Relaxed structures from a DFT study of a regular O atom near the interface of amorphous Al2O3 on amorphous InGaZn4O7

They can include metastable forms and reference structures, such as a clean host or a free molecule. Learned potentials proposed many of the starting structures, and made any amorphous part.

A reaction's end (Al52Ga11HIn11O155Zn44, charge +1), relaxed in r2SCAN:
274
Lattice="11 0 0 0 11 0 0 0 25.5228" pbc="T T T"
Zn 0.522 1.285 0.117
O 8.589 7.821 0.196
Al 10.635 4.566 0.311
H 6.406 3.447 0.435
Zn 10.615 7.868 0.494
Zn 5.123 8.745 0.453
Ga 6.584 0.557 0.555
In 7.619 5.907 0.591
O 6.998 9.785 0.648
Zn 3.647 3.826 0.776
O 3.25 8.826 0.77
O 3.086 5.572 1.301
Zn 8.677 2.281 1.378
O 6.008 7.207 1.413
O 3.858 1.933 1.623
O 10.432 1.533 1.795
O 7.721 3.955 1.849
O 10.805 4.464 2.108
O 6.873 1.378 2.212
O 0.737 7.655 2.205
In 7.769 8.441 2.151
Zn 1.354 5.809 2.316
Zn 4.479 6.503 2.376
O 8.624 6.541 2.505
Zn 2.333 8.836 2.511
Zn 10.768 10.896 2.785
Ga 3.046 0.968 3.02
In 6.072 3.217 3.014
O 9.516 9.408 3.028
O 1.696 10.636 3.046
Zn 0.336 2.8 3.134
O 4.789 4.847 3.35
In 8.967 4.801 3.554
O 3.722 7.841 3.601
O 4.421 10.89 3.65
Zn 6.344 0.289 3.723
Zn 10.492 7.747 3.699
O 2.123 2.428 3.76
O 6.928 9.379 3.776
O 1.854 5.496 4.34
Zn 5.065 8.99 4.363
O 5.006 2.371 4.639
O 7.224 4.191 4.619
Ga 8.738 10.132 4.637
O 10.227 3.426 4.704
O 10.34 0.279 4.785
In 3.298 3.876 4.753
Zn 5.822 5.655 4.882
O 0.872 8.377 5.018
O 9.703 6.287 5.079
Zn 2.546 7.272 5.084
Zn 1.083 10.362 5.2
O 7.611 0.482 5.266
Zn 4.401 0.642 5.585
In 0.343 4.93 5.737
O 6.566 7.127 5.765
Zn 9.517 1.715 5.892
O 9.08 8.888 5.931
O 2.558 0.327 6.074
O 4.639 4.691 6.126
Ga 8.326 7.202 6.082
O 5.052 9.736 6.146
In 6.374 3.118 6.277
O 1.845 3.649 6.616
O 3.334 7.721 6.801
In 10.871 8.13 6.904
Zn 6.679 10.738 6.872
Zn 1.6 1.684 6.951
O 5.503 1.358 7.143
O 8.242 2.476 7.152
Zn 5.444 8.124 7.244
Zn 3.03 9.667 7.302
O 0.647 6.211 7.421
O 0.983 9.701 7.499
O 10.794 1.592 7.564
O 9.019 7.147 7.84
Zn 4.691 5.12 7.995
Zn 2.455 6.826 8.233
O 6.232 3.987 8.256
O 6.765 9.521 8.364
Zn 9.743 2.935 8.531
Ga 1.98 3.868 8.496
Zn 4.268 1.216 8.621
O 5.615 6.737 8.591
Zn 0.152 10.996 8.662
Zn 7.049 2.303 8.809
O 2.599 2.16 8.87
O 3.917 10.32 8.925
Zn 7.218 5.573 9.032
Zn 10.26 5.792 8.967
O 3.125 5.138 9.142
O 8.8 4.53 9.329
O 0.403 4.056 9.392
In 8.354 8.602 9.36
O 9.622 10.223 9.655
O 2.381 7.765 9.853
O 5.751 1.376 9.98
Zn 5.712 10.233 10.039
O 8.621 2.078 10.075
O 1.211 0.044 10.301
O 10.462 7.184 10.3
Zn 5.516 7.315 10.43
O 7.531 7.056 10.482
In 2.871 9.651 10.676
Ga 8.626 0.398 10.8
In 2.198 1.758 11
Ga 8.454 3.701 11.117
Ga 1.113 7.302 11.073
Zn 3.478 5.138 11.224
O 7.332 10.18 11.174
O 6.628 3.951 11.313
O 4.787 8.882 11.268
Ga 5.45 2.502 11.394
Zn 0.437 4.431 11.364
Zn 10.845 10.057 11.443
O 3.751 3.222 11.522
O 3.536 0.349 11.797
O 9.634 4.951 11.841
Zn 9.011 6.946 11.78
O 1.722 5.795 12.046
O 4.942 6.161 11.96
O 1.231 8.857 12.049
O 9.762 0.443 12.224
O 0.736 2.696 12.155
O 9.42 8.665 12.647
Zn 6.481 5.331 12.768
O 8.453 2.667 12.871
Zn 4.733 7.863 12.998
Zn 7.757 9.59 13.005
O 5.678 1.622 13.109
Ga 10.192 2.025 13.145
Al 4.152 0.544 13.407
O 8.015 6.237 13.615
Zn 0.026 8.595 13.687
Zn 9.676 5.284 13.803
O 3.008 7.543 13.878
Zn 4.312 3.293 14.038
Al 2.002 6.085 14.022
Ga 7.118 2.445 14.112
Zn 1.588 2.688 14.149
O 6.35 8.324 14.103
O 2.718 4.44 14.22
O 0.211 6.675 14.214
O 3.223 1.683 14.27
O 6.178 4.089 14.319
O 4.232 9.99 14.323
O 0.232 1.244 14.394
O 10.506 3.712 14.392
O 7.209 10.636 14.581
O 1.238 9.627 14.836
Al 2.86 8.932 14.941
Al 7.575 7.315 14.975
Al 5.788 9.761 15.248
Al 0.359 -0.001 15.544
O 7.785 1.894 15.756
O 9.048 7.825 15.844
O 9.703 10.427 15.943
Al 8.118 0.186 15.962
O 4.343 5.712 16.003
O 1.808 6.021 15.975
Al 0.166 6.721 16.047
O 4.581 3.259 16.145
Al 10.742 3.77 16.112
Al 2.953 4.45 16.13
Al 5.883 4.779 16.052
O 1.482 3.257 16.246
O 6.834 6.369 16.243
O 5.324 0.165 16.541
O 10.085 5.417 16.575
O 3.183 8.431 16.591
O 6.348 8.898 16.703
O 7.371 4.146 16.978
Al 9.724 8.976 16.968
O 0.89 0.522 17.056
Al 4.82 1.788 17.089
O 0.322 8.202 17.063
O 9.832 2.853 17.238
Al 3.496 6.51 17.398
Al 1.599 1.989 17.51
Al 7.934 2.526 17.528
Al 8.511 5.381 17.519
O 7.721 0.022 17.713
Al 6.406 7.462 17.806
Al 1.909 8.67 17.823
O 3.268 1.53 17.924
O 3.048 4.742 17.911
Al 6.064 10.246 17.974
O 6.136 2.33 18.21
O 5.002 6.571 18.449
O 7.761 6.601 18.582
O 2.394 7.205 18.614
O 9.456 9.432 18.67
O 2.193 10.046 18.849
O 1.069 2.932 18.906
O 8.761 1.901 19.099
Al 10.171 3.07 19.091
O 9.148 4.573 19.078
O 5.988 8.821 19.097
Al 8.915 0.141 19.236
O 5.059 0.117 19.32
Al 3.303 0.353 19.254
Al 2.461 4.171 19.435
Al 5.688 3.098 19.719
O 3.88 3.107 20.069
O 6.416 4.69 20.062
O 1.115 5.277 20.061
Al 8.169 5.617 20.143
Al 5.162 5.938 20.093
O 0.701 8.411 20.142
Al 9.975 8.498 20.065
O 10.658 0.246 20.285
Al 1.986 6.959 20.315
Al 1.165 10.14 20.428
O 9.331 6.977 20.478
O 3.534 5.602 20.637
Al 5.015 8.653 20.573
O 7.728 10.822 20.558
O 2.44 0.421 20.817
Al 6.071 0.346 20.852
O 10.507 3.023 20.935
O 3.285 8.345 20.968
O 5.81 2.057 21.149
O 5.779 7.16 21.254
Al 0.555 4.343 21.415
O 9.469 9.174 21.648
Al 10.723 1.433 21.679
O 5.272 9.991 21.67
Al 4.134 2.621 21.82
O 2.172 3.714 22.042
O 8.308 5.556 22.022
O 1.784 6.665 22.122
Al 8.993 7.298 22.198
Al 8.387 10.496 22.222
O 0.945 10.018 22.373
O 9.213 1.134 22.533
Al 3.22 5.325 22.461
Al 2.314 0.296 22.618
O 4.658 4.106 22.719
Al 2.877 8.111 22.713
O 3.904 1.165 22.845
O 10.756 4.812 22.933
O 6.81 0.32 23.005
O 1.035 1.598 22.965
Al 5.934 7.244 23.133
O 7.615 7.901 23.075
O 7.551 3.367 23.298
Al 8.96 4.554 23.275
O 4.126 6.848 23.278
O 10.397 7.492 23.29
Al 10.591 9.299 23.404
Al 5.054 10.546 23.396
Al 7.865 1.655 23.544
O 3.246 9.819 23.49
Al 0.761 6.361 23.686
Al 1.653 3.297 23.812
Al 6.027 4.207 23.802
O 8.947 9.973 23.898
O 2.2 5.112 24.019
O 5.758 8.882 24.131
O 6.419 5.849 24.244
O 1.914 7.834 24.245
Al 7.697 8.924 24.583
O 3.023 2.785 24.804
Al 2.113 9.489 25.044
O 5.023 0.36 25.113
O 0.366 3.144 25.098
O 9.037 4.722 25.055
O 0.284 9.527 25.105
Zn 3.041 6.539 25.17
O 7.933 1.519 25.284
O 2.147 0.281 25.447
O 5.594 3.538 25.433
Al 3.58 1.297 25.481
O 0.314 6.115 25.455

A reaction's end (Al52Ga11HIn11O155Zn44, charge +1), relaxed in HSE06:
274
Lattice="11 0 0 0 11 0 0 0 25.5228" pbc="T T T"
Zn 0.544 1.318 0.021
O 8.586 7.801 0.211
H 6.367 3.238 0.33
Al 10.611 4.59 0.303
Zn 5.097 8.757 0.447
Ga 6.551 0.532 0.546
Zn 10.616 7.847 0.512
In 7.594 5.895 0.587
O 7.001 9.77 0.639
Zn 3.574 3.72 0.811
O 3.23 8.96 0.757
Zn 8.698 2.251 1.327
O 3.096 5.525 1.289
O 3.722 1.791 1.385
O 5.978 7.211 1.377
O 10.474 1.526 1.731
O 7.808 3.919 1.872
O 10.82 4.478 2.095
In 7.75 8.424 2.144
O 6.833 1.384 2.182
O 0.736 7.625 2.23
Zn 1.377 5.791 2.322
Zn 4.484 6.474 2.363
O 8.502 6.501 2.505
Zn 2.326 8.82 2.475
Zn 10.732 10.886 2.713
Ga 3.053 0.95 2.878
In 6.185 3.254 3.043
O 9.508 9.39 3.008
O 1.676 10.644 2.976
Zn 0.366 2.801 3.107
O 4.851 4.839 3.343
In 9.013 4.809 3.547
O 3.729 7.842 3.571
O 4.396 10.921 3.635
Zn 6.33 0.321 3.719
O 2.2 2.449 3.656
Zn 10.536 7.796 3.746
O 6.924 9.402 3.744
O 1.906 5.487 4.345
Zn 5.055 9.023 4.326
O 5.075 2.368 4.6
Ga 8.733 10.134 4.611
O 10.334 0.291 4.732
O 10.28 3.445 4.687
In 3.349 3.861 4.716
O 7.287 4.193 4.656
Zn 5.873 5.639 4.907
O 9.75 6.296 5.05
O 0.931 8.428 5.032
Zn 2.589 7.281 5.086
Zn 1.119 10.414 5.06
O 7.616 0.471 5.258
Zn 4.35 0.647 5.559
In 0.395 4.93 5.724
O 6.616 7.122 5.775
Zn 9.525 1.693 5.907
O 9.139 8.877 5.872
O 2.515 0.31 6.08
O 4.658 4.665 6.107
Ga 8.375 7.205 6.063
O 5.041 9.735 6.12
In 6.387 3.095 6.283
O 1.856 3.633 6.618
O 3.355 7.707 6.816
In 10.91 8.148 6.893
Zn 6.636 10.758 6.859
Zn 1.599 1.678 6.994
O 5.45 1.368 7.109
O 8.238 2.446 7.166
Zn 5.457 8.124 7.23
Zn 3.018 9.661 7.317
O 0.657 6.217 7.393
O 10.786 1.558 7.581
O 1.018 9.616 7.654
O 9.059 7.189 7.823
Zn 4.707 5.131 7.977
O 6.25 3.999 8.233
Zn 2.449 6.842 8.258
O 6.764 9.544 8.358
Ga 1.987 3.869 8.499
Zn 4.271 1.222 8.634
Zn 9.752 2.92 8.555
O 5.635 6.74 8.593
Zn 0.155 10.97 8.698
Zn 7.066 2.347 8.844
O 2.59 2.159 8.887
O 3.921 10.327 8.935
Zn 7.23 5.582 9.03
Zn 10.274 5.801 8.968
O 3.139 5.134 9.123
O 8.807 4.534 9.34
In 8.346 8.622 9.319
O 0.411 4.066 9.391
O 9.604 10.218 9.682
O 2.437 7.741 9.904
O 5.754 1.407 9.98
O 8.63 2.089 10.107
Zn 5.713 10.252 10.061
O 1.221 0.049 10.336
O 10.511 7.152 10.326
Zn 5.53 7.323 10.436
O 7.559 7.094 10.462
In 2.875 9.656 10.676
Ga 8.631 0.407 10.827
In 2.205 1.757 11.024
Ga 8.461 3.71 11.142
Ga 1.15 7.296 11.105
Zn 3.492 5.145 11.235
O 7.315 10.231 11.213
O 6.638 3.945 11.341
O 4.789 8.89 11.27
Ga 5.448 2.505 11.413
Zn 0.437 4.439 11.378
O 3.752 3.224 11.51
Zn 10.844 10.046 11.458
O 3.553 0.355 11.798
Zn 9.03 6.963 11.767
O 9.633 4.957 11.864
O 4.96 6.172 11.968
O 1.738 5.79 12.079
O 1.243 8.857 12.062
O 9.779 0.452 12.232
O 0.739 2.698 12.161
O 9.432 8.673 12.661
Zn 6.485 5.331 12.799
O 8.465 2.673 12.907
Zn 4.727 7.879 13.003
Zn 7.76 9.592 13.021
O 5.677 1.636 13.128
Ga 10.202 2.026 13.154
Al 4.152 0.555 13.412
O 8.016 6.251 13.639
Zn 0.04 8.591 13.705
Zn 9.687 5.309 13.828
O 3.015 7.559 13.914
Ga 7.121 2.447 14.136
Zn 4.312 3.288 14.088
Al 2.022 6.095 14.063
O 6.347 8.334 14.116
Zn 1.578 2.712 14.176
O 3.209 1.693 14.251
O 6.173 4.085 14.347
O 2.726 4.452 14.264
O 0.237 6.686 14.264
O 4.231 10.01 14.338
O 0.218 1.269 14.429
O 10.536 3.743 14.41
O 7.21 10.637 14.606
O 1.235 9.653 14.844
Al 7.566 7.329 14.995
Al 2.853 8.959 14.962
Al 5.783 9.771 15.261
Al 0.358 0.017 15.564
O 7.771 1.891 15.787
O 9.017 7.858 15.874
Al 8.107 0.186 15.991
O 4.347 5.71 16.035
O 1.837 6.039 16.024
O 9.704 10.45 15.971
Al 10.752 3.792 16.129
Al 5.88 4.78 16.074
Al 0.199 6.73 16.092
O 4.576 3.252 16.182
Al 2.966 4.445 16.168
O 1.488 3.268 16.28
O 6.84 6.368 16.261
O 5.325 0.178 16.562
O 10.087 5.441 16.592
O 3.167 8.475 16.614
O 6.303 8.893 16.713
O 7.362 4.15 16.985
Al 9.723 8.994 16.982
O 0.913 0.527 17.069
Al 4.822 1.786 17.138
O 0.323 8.226 17.079
O 9.828 2.879 17.239
Al 3.467 6.519 17.407
Al 1.605 1.995 17.541
Al 7.93 2.545 17.543
Al 8.495 5.395 17.517
O 7.712 10.989 17.731
Al 6.391 7.465 17.817
O 3.051 4.749 17.942
Al 1.907 8.719 17.851
O 3.268 1.53 17.969
Al 6.05 10.24 17.984
O 6.138 2.335 18.254
O 4.978 6.596 18.463
O 7.734 6.593 18.597
O 2.368 7.229 18.613
O 9.472 9.441 18.687
O 1.06 2.939 18.928
O 2.187 10.078 18.912
O 8.774 1.886 19.078
Al 10.161 3.08 19.078
O 9.124 4.574 19.07
O 6.005 8.822 19.108
Al 8.906 0.131 19.235
O 5.057 0.11 19.337
Al 3.302 0.376 19.326
Al 2.462 4.185 19.466
Al 5.659 3.079 19.768
O 1.099 5.3 20.048
O 3.853 3.081 20.092
O 6.394 4.67 20.077
Al 8.162 5.621 20.139
Al 5.154 5.926 20.087
Al 9.988 8.509 20.079
O 0.711 8.438 20.186
O 10.664 0.25 20.313
Al 1.979 6.975 20.309
O 9.333 6.984 20.467
Al 1.175 10.164 20.497
O 3.524 5.581 20.618
Al 5.025 8.629 20.564
O 7.733 10.83 20.564
Al 6.073 0.326 20.863
O 2.476 0.418 20.922
O 10.457 3.049 20.916
O 3.307 8.307 20.952
O 5.74 2.017 21.195
O 5.788 7.138 21.252
Al 0.524 4.355 21.38
Al 10.681 1.464 21.662
O 9.46 9.167 21.657
O 5.28 9.966 21.663
Al 4.057 2.603 21.851
O 2.149 3.727 21.996
O 8.319 5.551 22.006
O 1.785 6.673 22.103
Al 8.999 7.296 22.186
Al 8.394 10.493 22.226
Al 3.204 5.311 22.432
O 0.921 10.039 22.443
O 9.19 1.134 22.536
O 4.631 4.091 22.707
Al 2.916 8.07 22.696
Al 2.241 0.311 22.765
O 0.962 1.671 22.924
O 10.754 4.791 22.923
O 6.81 0.282 22.99
O 3.834 1.215 23.014
Al 5.949 7.2 23.126
O 7.627 7.866 23.086
O 7.54 3.36 23.284
Al 8.947 4.551 23.27
O 4.138 6.798 23.263
O 10.4 7.487 23.279
Al 10.579 9.287 23.435
O 3.302 9.74 23.435
Al 5.089 10.429 23.398
Al 7.833 1.644 23.526
Al 0.761 6.369 23.667
Al 1.552 3.354 23.76
Al 6.005 4.183 23.782
O 8.943 9.959 23.908
O 2.155 5.128 23.967
O 5.776 8.821 24.132
O 6.415 5.812 24.241
O 1.945 7.803 24.237
Al 7.703 8.893 24.589
O 2.921 2.872 24.752
O 2.102 0.31 24.983
O 9.017 4.746 25.044
Al 2.116 9.466 24.967
O 5.034 0.288 25.065
Al 3.589 1.318 25.112
O 0.299 3.171 25.073
Zn 3.032 6.452 25.136
O 0.293 9.48 25.132
O 7.878 1.519 25.264
O 5.559 3.477 25.386
O 0.314 6.118 25.438

A reaction's end (Al52Ga11HIn11O155Zn44, charge +1), relaxed in HSE06:
274
Lattice="11 0 0 0 11 0 0 0 25.5228" pbc="T T T"
Al 3.591 1.348 0.018
Zn 3.586 4.406 0.044
Zn 0.552 1.333 0.143
O 5.591 3.937 0.198
O 8.584 7.842 0.158
Al 10.658 4.605 0.349
Zn 2.264 6.965 0.325
Zn 5.033 8.72 0.304
In 7.439 6.054 0.438
Zn 10.551 7.948 0.442
Ga 6.58 0.473 0.46
O 6.985 9.724 0.554
O 3.165 8.853 0.741
H 8.259 3.986 1.288
O 5.91 7.3 1.323
O 3.002 5.62 1.42
Zn 8.702 1.782 1.557
O 3.986 1.831 1.676
O 10.548 1.431 1.869
O 6.837 1.242 2.106
O 8.013 3.59 2.141
O 10.863 4.486 2.134
O 0.891 7.609 2.112
In 7.735 8.42 2.108
In 5.717 3.114 2.25
O 8.267 6.351 2.396
Zn 4.487 6.509 2.364
Zn 1.379 5.707 2.57
Zn 2.449 8.889 2.607
Zn 10.847 10.773 2.849
O 9.566 9.277 2.936
O 1.766 10.649 3.025
Ga 3.092 0.945 3.061
Zn 0.367 2.771 3.163
O 4.937 4.844 3.257
In 9.026 4.842 3.632
Zn 10.662 7.779 3.648
O 3.84 7.89 3.629
O 6.995 9.543 3.642
O 2.229 2.454 3.777
O 4.436 0.021 3.873
Zn 6.33 0.615 3.909
O 5.661 2.541 4.334
O 2.01 5.471 4.435
Zn 5.329 8.903 4.467
In 3.466 3.873 4.63
Ga 8.663 9.973 4.589
O 10.261 3.372 4.698
O 10.294 0.11 4.785
Zn 5.826 5.686 4.785
O 10.043 6.29 4.887
O 0.985 8.38 4.975
Zn 2.667 7.317 5.108
O 7.657 5.028 5.273
O 7.713 0.388 5.366
Zn 0.971 10.304 5.412
O 6.352 7.341 5.566
In 0.437 4.827 5.723
O 8.975 8.565 5.722
Zn 4.274 0.435 5.761
Zn 9.453 1.532 5.937
Ga 8.121 6.856 5.918
O 4.698 4.632 6.053
In 6.487 3.208 6.188
O 5.142 9.731 6.205
O 2.438 0.229 6.265
O 1.863 3.602 6.676
In 10.735 7.914 6.684
O 3.28 7.744 6.88
Zn 6.667 10.805 6.939
O 5.4 1.452 7.019
Zn 1.566 1.688 7.073
O 8.212 2.437 7.147
Zn 5.365 8.143 7.269
O 0.584 6.137 7.413
O 0.72 9.518 7.471
Zn 2.783 9.579 7.509
O 10.732 1.487 7.589
O 8.804 6.935 7.713
Zn 4.712 5.116 7.95
O 6.278 4.039 8.18
Zn 2.362 6.776 8.247
Ga 1.998 3.853 8.541
O 5.629 6.744 8.547
O 6.792 9.616 8.455
Zn 4.264 1.199 8.59
Zn 9.721 2.862 8.552
Zn 0.049 10.869 8.679
Zn 7.019 2.375 8.818
O 2.586 2.139 8.911
Zn 7.313 5.618 8.879
O 3.865 10.315 8.946
Zn 10.268 5.71 8.98
O 3.153 5.136 9.113
In 8.367 8.515 9.191
O 8.804 4.469 9.344
O 0.421 4.022 9.43
O 9.525 10.148 9.713
O 2.323 7.788 9.827
O 5.709 1.413 9.941
O 8.583 2.051 10.086
Zn 5.715 10.238 10.097
O 10.444 7.154 10.254
O 1.191 10.987 10.27
O 7.552 7.079 10.423
Zn 5.542 7.276 10.411
In 2.862 9.626 10.716
Ga 8.575 0.385 10.841
In 2.162 1.708 11
Ga 8.439 3.683 11.124
Ga 1.085 7.288 11.057
O 4.768 8.84 11.244
O 6.618 3.908 11.348
Zn 3.48 5.114 11.255
Ga 5.418 2.482 11.401
Zn 0.425 4.409 11.405
Zn 10.803 10.004 11.428
O 7.196 10.372 11.363
O 3.717 3.194 11.504
O 3.499 0.328 11.827
O 9.614 4.947 11.846
Zn 8.991 6.96 11.754
O 1.714 5.796 12.038
O 4.954 6.151 11.956
O 1.208 8.826 12.05
O 9.793 0.444 12.194
O 0.737 2.667 12.168
O 9.42 8.662 12.652
Zn 6.476 5.302 12.785
O 8.461 2.65 12.892
Zn 4.737 7.858 12.992
Zn 7.76 9.594 13.037
O 5.639 1.642 13.134
Ga 10.192 1.997 13.144
Al 4.128 0.55 13.428
O 8.003 6.247 13.616
Zn 0.03 8.589 13.704
Zn 9.669 5.294 13.806
O 3.012 7.552 13.89
Al 2.011 6.093 14.045
Ga 7.115 2.434 14.12
Zn 4.307 3.274 14.085
O 6.349 8.341 14.104
Zn 1.57 2.7 14.165
O 2.72 4.449 14.234
O 0.226 6.677 14.238
O 3.195 1.68 14.288
O 6.18 4.078 14.343
O 4.229 9.999 14.341
O 0.201 1.258 14.433
O 10.526 3.737 14.399
O 7.215 10.656 14.609
O 1.24 9.642 14.854
Al 7.566 7.324 14.977
Al 2.858 8.938 14.955
Al 5.795 9.776 15.247
Al 0.363 0.013 15.572
O 7.794 1.905 15.772
O 9.036 7.835 15.847
Al 8.123 0.199 15.984
O 4.337 5.705 16.014
O 1.822 6.03 15.999
O 9.707 10.434 15.965
Al 10.748 3.789 16.116
Al 5.884 4.788 16.061
Al 0.182 6.722 16.063
O 4.579 3.261 16.166
Al 2.957 4.452 16.151
O 6.807 6.386 16.234
O 1.483 3.278 16.264
O 5.323 0.183 16.547
O 10.092 5.433 16.589
O 3.174 8.426 16.601
O 6.358 8.914 16.694
O 7.38 4.169 16.983
Al 9.719 8.976 16.97
O 0.891 0.555 17.076
Al 4.826 1.796 17.114
O 0.318 8.202 17.073
O 9.838 2.89 17.252
Al 3.486 6.512 17.399
Al 1.599 2.019 17.532
Al 7.948 2.551 17.529
Al 8.529 5.385 17.538
O 7.724 0.031 17.726
Al 6.402 7.471 17.789
Al 1.906 8.663 17.831
O 3.266 1.552 17.938
O 3.054 4.746 17.934
Al 6.067 10.26 17.958
O 6.148 2.356 18.215
O 4.997 6.586 18.436
O 7.757 6.609 18.571
O 2.393 7.206 18.627
O 9.463 9.443 18.669
O 2.192 10.044 18.844
O 1.075 2.959 18.927
O 8.774 1.917 19.092
Al 10.179 3.093 19.102
O 9.148 4.591 19.096
O 5.964 8.844 19.065
Al 8.926 0.156 19.226
Al 3.298 0.355 19.24
O 5.059 0.148 19.297
Al 2.478 4.197 19.473
Al 5.708 3.123 19.72
O 3.909 3.13 20.106
O 6.423 4.714 20.069
O 1.118 5.301 20.081
Al 8.159 5.631 20.149
Al 5.164 5.958 20.073
Al 9.975 8.511 20.061
O 0.701 8.42 20.157
O 10.65 0.266 20.265
Al 2.002 6.968 20.331
Al 1.154 10.157 20.415
O 9.3 7.006 20.473
Al 5.006 8.674 20.54
O 7.735 10.834 20.543
O 3.553 5.598 20.65
O 2.418 0.44 20.785
Al 6.08 0.368 20.81
O 10.517 3.048 20.946
O 3.285 8.35 20.967
O 5.864 2.08 21.14
O 5.829 7.197 21.175
Al 0.553 4.374 21.436
O 9.486 9.196 21.641
O 5.27 10.023 21.624
Al 10.731 1.445 21.663
Al 4.216 2.642 21.838
O 8.371 5.542 22.039
O 2.167 3.778 22.068
O 1.804 6.646 22.139
Al 9.005 7.298 22.192
Al 8.393 10.521 22.199
O 0.918 10.095 22.355
O 9.22 1.154 22.52
Al 3.259 5.353 22.508
Al 2.317 0.336 22.575
Al 2.943 8.084 22.729
O 3.921 1.168 22.779
O 4.681 4.073 22.836
O 1.042 1.637 22.949
O 6.822 0.335 22.999
O 10.769 4.809 22.996
Al 5.933 7.268 23.033
O 7.621 7.922 23.038
O 4.18 6.853 23.154
O 10.413 7.505 23.27
Al 5.038 10.591 23.338
O 7.551 3.37 23.424
Al 8.946 4.573 23.355
Al 10.588 9.322 23.35
O 3.229 9.853 23.459
Al 7.897 1.647 23.567
Al 0.795 6.376 23.657
Al 1.621 3.295 23.787
O 8.95 9.986 23.869
Al 6.029 4.197 23.978
O 5.735 8.912 24.036
O 2.263 5.118 24.105
O 6.467 5.882 24.118
O 1.902 7.882 24.206
Al 7.684 8.952 24.525
O 2.992 2.767 24.795
O 5.004 0.407 25.05
Al 2.09 9.583 24.975
O 0.353 3.178 25.113
O 0.273 9.567 25.066
O 8.996 4.746 25.187
O 7.993 1.442 25.292
O 0.31 6.17 25.429
O 2.162 0.327 25.461
